Relaxed structures: Cmce Bi2TeO6(110) on R-3m RbErO2(10-11)

2 cells of Bi2TeO6(110) on 4 of RbErO2(10-11), with [1-10] along [2-31-1]; the film is strained by +0.4% and −4.2% in the plane and +1.1% along its normal. The learned potential PET-MAD placed the film on the substrate, for up to three pairs of terminations. DFT then relaxed up to 6 Å on each side of the interface, with the rest of the substrate held and the rest of the film rigid, and the same atoms of each slab alone.

The interface (32 Bi, 28 Er, 152 O, 28 Rb and 16 Te atoms), relaxed in r2SCAN+rVV10:
256
Lattice="-5.1371 -6.5417 0 8.5619 -6.5417 0 0 0 57.6" pbc="T T F"
Rb 3.422 -8.568 6.968
Rb 1.709 -2.026 6.968
O 1.773 -7.29 8.623
O 0.06 -0.748 8.623
O -1.772 -7.322 8.65
O 5.078 -7.322 8.65
Er -0.004 -6.318 9.522
Er 6.846 -6.318 9.522
Er -3.421 -6.214 9.599
Er 3.428 -6.215 9.599
O 3.398 -11.446 10.302
O -1.686 -4.922 10.316
O 1.686 -4.905 10.302
O 5.164 -4.922 10.316
Rb 1.704 -9.286 10.644
Rb -0.009 -2.744 10.644
Rb 5.142 -9.274 10.698
Rb 3.43 -2.732 10.698
O -3.426 -7.016 11.631
O 0.004 -7.041 11.599
O 3.423 -7.016 11.631
O 6.853 -7.041 11.599
Er 3.416 -12.244 12.44
Er -1.704 -5.704 12.445
Er 1.703 -5.702 12.44
Er 5.146 -5.704 12.445
O 1.712 -10.988 13.264
O -3.425 -4.448 13.255
O 0 -4.446 13.264
O 3.424 -4.448 13.255
Rb 0 -8.783 13.935
Rb 3.425 -8.783 13.935
Rb -1.712 -2.241 13.935
Rb 1.712 -2.241 13.935
O -1.712 -6.554 14.594
O 1.712 -6.554 14.594
O 5.137 -6.554 14.594
O 0 -0.013 14.594
Er -3.425 -5.288 15.4
Er 0 -5.288 15.4
Er 3.425 -5.288 15.4
Er 6.85 -5.288 15.4
O 3.425 -10.563 16.207
O -1.712 -4.021 16.207
O 1.712 -4.021 16.207
O 5.137 -4.021 16.207
Rb -1.712 -8.335 16.866
Rb 1.712 -8.335 16.866
Rb 5.137 -8.335 16.866
Rb 0 -1.793 16.866
O -3.425 -6.106 17.526
O 0 -6.106 17.526
O 3.425 -6.106 17.526
O 6.85 -6.106 17.526
Er 3.425 -11.381 18.332
Er -1.712 -4.84 18.332
Er 1.712 -4.84 18.332
Er 5.137 -4.84 18.332
O 1.712 -10.115 19.139
O 5.137 -10.115 19.139
O 0 -3.573 19.139
O 3.425 -3.573 19.139
Rb 0 -7.886 19.798
Rb 3.425 -7.886 19.798
Rb 6.85 -7.886 19.798
Rb 1.712 -1.345 19.798
O 3.425 -12.2 20.458
O -1.712 -5.658 20.458
O 1.712 -5.658 20.458
O 5.137 -5.658 20.458
Er 1.712 -10.933 21.264
Er -3.425 -4.391 21.264
Er 0 -4.391 21.264
Er 3.425 -4.391 21.264
O 0 -9.666 22.071
O 3.425 -9.666 22.071
O -1.712 -3.125 22.071
O 1.712 -3.125 22.071
Rb -1.712 -7.438 22.73
Rb 1.712 -7.438 22.73
Rb 5.137 -7.438 22.73
Rb 0 -0.896 22.73
O 1.722 -11.774 23.398
O -3.425 -5.196 23.362
O 0.019 -5.192 23.364
O 3.425 -5.224 23.402
Er -1.689 -3.977 24.145
Er 3.41 -10.507 24.153
Er 1.76 -3.954 24.208
Er 5.116 -3.972 24.235
O 1.745 -9.308 25.027
O -0.015 -2.673 25.017
O 3.44 -2.714 25.028
O 5.16 -9.209 25.093
Rb -0.017 -7.019 25.565
Rb 6.912 -6.922 25.761
Rb -3.375 -7.011 25.897
Rb 3.37 -6.947 26.005
O -1.733 -4.819 26.158
O 3.464 -11.339 26.264
O 1.692 -4.782 26.343
O 5.145 -4.803 26.37
Er 5.127 -10.219 26.953
Er 0.094 -3.497 26.999
Er 1.669 -10.12 27.088
Er 3.494 -3.308 27.28
O 0.205 -8.709 27.586
O 1.641 -2.322 27.759
O 3.499 -8.908 28.102
O -1.706 -3.379 28.426
Rb 0.606 -6.23 28.638
Rb 5.857 -7.411 28.97
O 1.958 -11.551 29.389
O 3.838 -3.584 29.587
Bi 2.52 -8.656 30.041
O -1.368 -7.306 30.138
Bi -2.185 -4.672 30.073
O 3.781 -10.368 30.762
O -0.2 -4.605 30.787
O 1.996 -6.43 30.889
Te -1.609 -8.92 30.957
O 4.204 -7.833 30.995
Te 2.714 -11.899 31.052
O -2.23 -2.921 31.151
O 7.041 -6.972 31.339
O -4.186 -6.088 31.747
O 0.084 -9.099 31.83
Bi 3.837 -5.788 31.808
O 2.405 -3.589 31.801
Bi -0.223 -2.487 31.912
Bi 0.397 -6.019 32.376
O 1.728 -11.174 32.486
O -2.184 -7.808 32.613
Bi 4.793 -9.204 32.714
O 2.328 -8.54 33.002
O -2.034 -5.126 33.009
Te 0.977 -9.659 33.549
O 4.644 -7.104 33.541
Te -3.216 -6.457 33.5
O 2.39 -5.634 33.494
O 0.302 -3.983 33.496
O -1.721 -2.247 33.573
O 4.738 -4.253 34.002
O 0.57 -1.097 33.971
Bi 2.394 -3.555 34.416
O 4.394 -11.518 34.505
O 0.235 -8.151 34.536
Bi 6.745 -6.785 34.533
O 1.947 -10.353 35.083
O -2.305 -6.987 35.126
Bi 3.09 -7.051 35.167
Bi -1.166 -3.842 35.177
O 4.387 -9.071 35.644
O 0.106 -5.801 35.644
Te 3.609 -10.707 36.122
Te -0.672 -7.436 36.122
O 5.118 -6.602 36.121
O 2.953 -4.998 36.124
O 0.837 -3.331 36.121
O -1.328 -1.728 36.124
O 2.835 -12.346 36.596
O -1.446 -9.075 36.596
Bi 4.992 -4.519 37.054
Bi 0.711 -1.249 37.054
O 0.91 -7.651 37.254
O -3.371 -4.38 37.254
O 2.568 -9.94 37.578
O -1.713 -6.669 37.578
Bi 5.659 -8.03 37.769
Bi 1.378 -4.759 37.769
O 3.296 -7.254 38.183
O -0.985 -3.984 38.183
Te 1.958 -8.446 38.701
O 5.606 -5.977 38.712
Te -2.323 -5.176 38.701
O 3.449 -4.374 38.69
O 1.325 -2.706 38.712
O -0.833 -1.103 38.69
O 0.622 -9.641 39.217
O -3.659 -6.37 39.217
Bi 2.54 -12.132 39.636
Bi -1.741 -8.861 39.636
O 5.636 -10.221 39.824
O 1.355 -6.95 39.824
O 3.011 -9.246 40.142
O -1.27 -5.975 40.142
Bi 4.063 -5.83 40.351
Bi -0.218 -2.559 40.351
O 5.37 -7.821 40.801
O 1.089 -4.55 40.801
Te 4.591 -9.456 41.279
Te 0.311 -6.185 41.279
O 6.101 -5.351 41.278
O 3.936 -3.748 41.281
O 1.82 -2.08 41.278
O -0.345 -0.477 41.281
O 3.817 -11.095 41.753
O -0.464 -7.824 41.753
Bi 0.837 -9.81 42.21
Bi -3.443 -6.539 42.21
O 1.892 -6.4 42.411
O -2.389 -3.129 42.411
O 3.551 -8.689 42.735
O -0.73 -5.418 42.735
Bi 6.641 -6.779 42.925
Bi 2.361 -3.508 42.925
O 4.278 -6.003 43.339
O -0.003 -2.733 43.339
O -0.706 -9.665 43.846
O -4.987 -6.394 43.846
O 1.452 -11.267 43.869
O -2.829 -7.996 43.869
Te 2.94 -7.196 43.858
Te -1.341 -3.925 43.858
O 1.604 -8.39 44.374
O -2.677 -5.119 44.374
Bi 3.513 -10.918 44.767
Bi -0.768 -7.647 44.767
O 6.308 -9.046 44.914
O 2.027 -5.775 44.914
O 3.898 -7.802 45.526
O -0.383 -4.531 45.526
Bi 5.083 -4.579 45.589
Bi 0.802 -1.308 45.589
O 6.368 -6.594 45.922
O 2.087 -3.323 45.922
O 4.042 -12.295 46.446
O 1.98 -10.675 46.421
O -0.239 -9.024 46.446
O -2.301 -7.404 46.421
Te 5.581 -8.175 46.463
Te 1.3 -4.904 46.463
O 4.744 -9.669 47.247
O 0.463 -6.398 47.247
O 3.011 -5.28 47.335
O -1.27 -2.009 47.335
Bi 1.808 -8.642 47.473
Bi -2.473 -5.371 47.473
Bi 2.519 -12.043 48.128
Bi -1.762 -8.772 48.128
O 5.304 -4.763 48.13
O 1.023 -1.492 48.13
O 5.024 -7.404 48.311
O 0.743 -4.133 48.311
Te 3.988 -5.842 48.918
Te -0.293 -2.571 48.918
O 2.58 -10.046 48.991
O -1.701 -6.775 48.991
O 0.297 -8.438 49.056
O -3.984 -5.168 49.056
O 2.593 -7.091 49.265
O -1.688 -3.82 49.265
Bi 4.6 -9.69 49.588
Bi 0.319 -6.419 49.588
O 3.947 -5.074 50.559
O -0.334 -1.803 50.559

The strained slab of Cmce Bi2TeO6(110) alone (32 Bi, 96 O and 16 Te atoms), relaxed in r2SCAN+rVV10:
144
Lattice="-5.1371 -6.5417 0 8.5619 -6.5417 0 0 0 33.6" pbc="T T F"
O -0.155 -9.52 6.734
Bi 1.949 -8.376 6.715
O -4.437 -6.25 6.732
Bi -2.334 -5.103 6.712
O 3.093 -10.348 7.014
O -1.198 -7.079 7.009
O 6.462 -6.659 7.172
O 2.188 -3.4 7.186
O 3.968 -7.886 7.428
O 1.839 -6.35 7.448
O -0.315 -4.617 7.428
O 6.121 -9.62 7.45
Te 2.654 -12.044 7.586
Te -1.626 -8.774 7.589
Bi 3.929 -5.88 8.168
Bi -0.351 -2.611 8.169
O 1.215 -11.229 8.848
O -3.067 -7.963 8.851
Bi 4.697 -9.215 9.007
O 1.857 -8.585 9.016
Bi 0.416 -5.946 9.005
O -2.43 -5.315 9.013
O 3.429 -12.444 9.27
O -0.848 -9.165 9.272
O 6.728 -8.784 9.941
O 4.598 -7.119 9.915
O 2.444 -5.514 9.94
O 0.315 -3.851 9.915
Te 0.875 -9.777 10.086
Te -3.408 -6.508 10.085
Bi 6.762 -6.794 10.995
O 4.864 -4.357 11.004
Bi 2.481 -3.524 10.994
O 0.582 -1.087 11.006
O 2.335 -10.402 11.217
O -1.947 -7.131 11.217
O 0.595 -8.248 11.275
O -3.689 -4.978 11.273
Bi 3.166 -6.994 11.653
Bi -1.116 -3.724 11.654
O 4.439 -9.048 12.147
O 0.158 -5.777 12.147
Te 3.661 -10.683 12.625
Te -0.62 -7.412 12.625
O 5.17 -6.578 12.625
O 3.005 -4.975 12.628
O 0.889 -3.307 12.625
O -1.276 -1.704 12.628
O 2.887 -12.322 13.099
O -1.394 -9.051 13.099
Bi 5.044 -4.496 13.557
Bi 0.763 -1.225 13.557
O 0.962 -7.628 13.757
O -3.319 -4.357 13.757
O 2.62 -9.917 14.081
O -1.661 -6.646 14.081
Bi 5.711 -8.006 14.272
Bi 1.43 -4.735 14.272
O 3.348 -7.231 14.686
O -0.933 -3.96 14.686
Te 2.01 -8.423 15.204
O 5.658 -5.953 15.215
Te -2.271 -5.152 15.204
O 3.501 -4.351 15.193
O 1.378 -2.682 15.215
O -0.781 -1.08 15.193
O 0.674 -9.618 15.72
O -3.607 -6.347 15.72
Bi 2.592 -12.109 16.14
Bi -1.689 -8.838 16.14
O 5.688 -10.198 16.327
O 1.407 -6.927 16.327
O 3.063 -9.222 16.645
O -1.218 -5.951 16.645
Bi 4.115 -5.806 16.855
Bi -0.166 -2.535 16.855
O 5.421 -7.797 17.304
O 1.141 -4.526 17.304
Te 4.644 -9.432 17.782
Te 0.363 -6.161 17.782
O 6.153 -5.327 17.781
O 3.988 -3.724 17.784
O 1.872 -2.056 17.781
O -0.293 -0.453 17.784
O 3.869 -11.071 18.256
O -0.412 -7.8 18.256
Bi 0.889 -9.787 18.713
Bi -3.391 -6.516 18.713
O 1.944 -6.376 18.914
O -2.337 -3.106 18.914
O 3.603 -8.666 19.238
O -0.678 -5.395 19.238
Bi 6.693 -6.755 19.429
Bi 2.413 -3.484 19.429
O 4.33 -5.98 19.843
O 0.049 -2.709 19.843
O -0.654 -9.641 20.35
O -4.935 -6.37 20.35
O 1.504 -11.244 20.372
O -2.777 -7.973 20.372
Te 2.992 -7.172 20.361
Te -1.289 -3.901 20.361
O 1.656 -8.367 20.877
O -2.625 -5.096 20.877
Bi 3.565 -10.894 21.27
Bi -0.716 -7.624 21.27
O 6.36 -9.022 21.417
O 2.079 -5.751 21.417
O 3.95 -7.778 22.029
O -0.331 -4.507 22.029
Bi 5.135 -4.556 22.092
Bi 0.854 -1.285 22.092
O 6.42 -6.57 22.425
O 2.139 -3.299 22.425
O 2.032 -10.652 22.924
O -0.187 -9.001 22.95
O -2.249 -7.381 22.924
O -4.468 -5.73 22.95
Te 5.633 -8.151 22.966
Te 1.352 -4.88 22.966
O 4.796 -9.646 23.75
O 0.515 -6.375 23.75
O 3.063 -5.257 23.838
O -1.218 -1.986 23.838
Bi 1.86 -8.618 23.976
Bi -2.421 -5.348 23.976
Bi 2.571 -12.02 24.631
Bi -1.71 -8.749 24.631
O 5.356 -4.739 24.633
O 1.075 -1.469 24.633
O 5.076 -7.381 24.814
O 0.795 -4.11 24.814
Te 4.04 -5.819 25.421
Te -0.241 -2.548 25.421
O 2.632 -10.023 25.494
O -1.649 -6.752 25.494
O 0.349 -8.415 25.559
O -3.932 -5.144 25.559
O 2.645 -7.067 25.768
O -1.636 -3.796 25.768
Bi 4.652 -9.666 26.091
Bi 0.371 -6.395 26.091
O 3.999 -5.05 27.062
O -0.282 -1.779 27.062
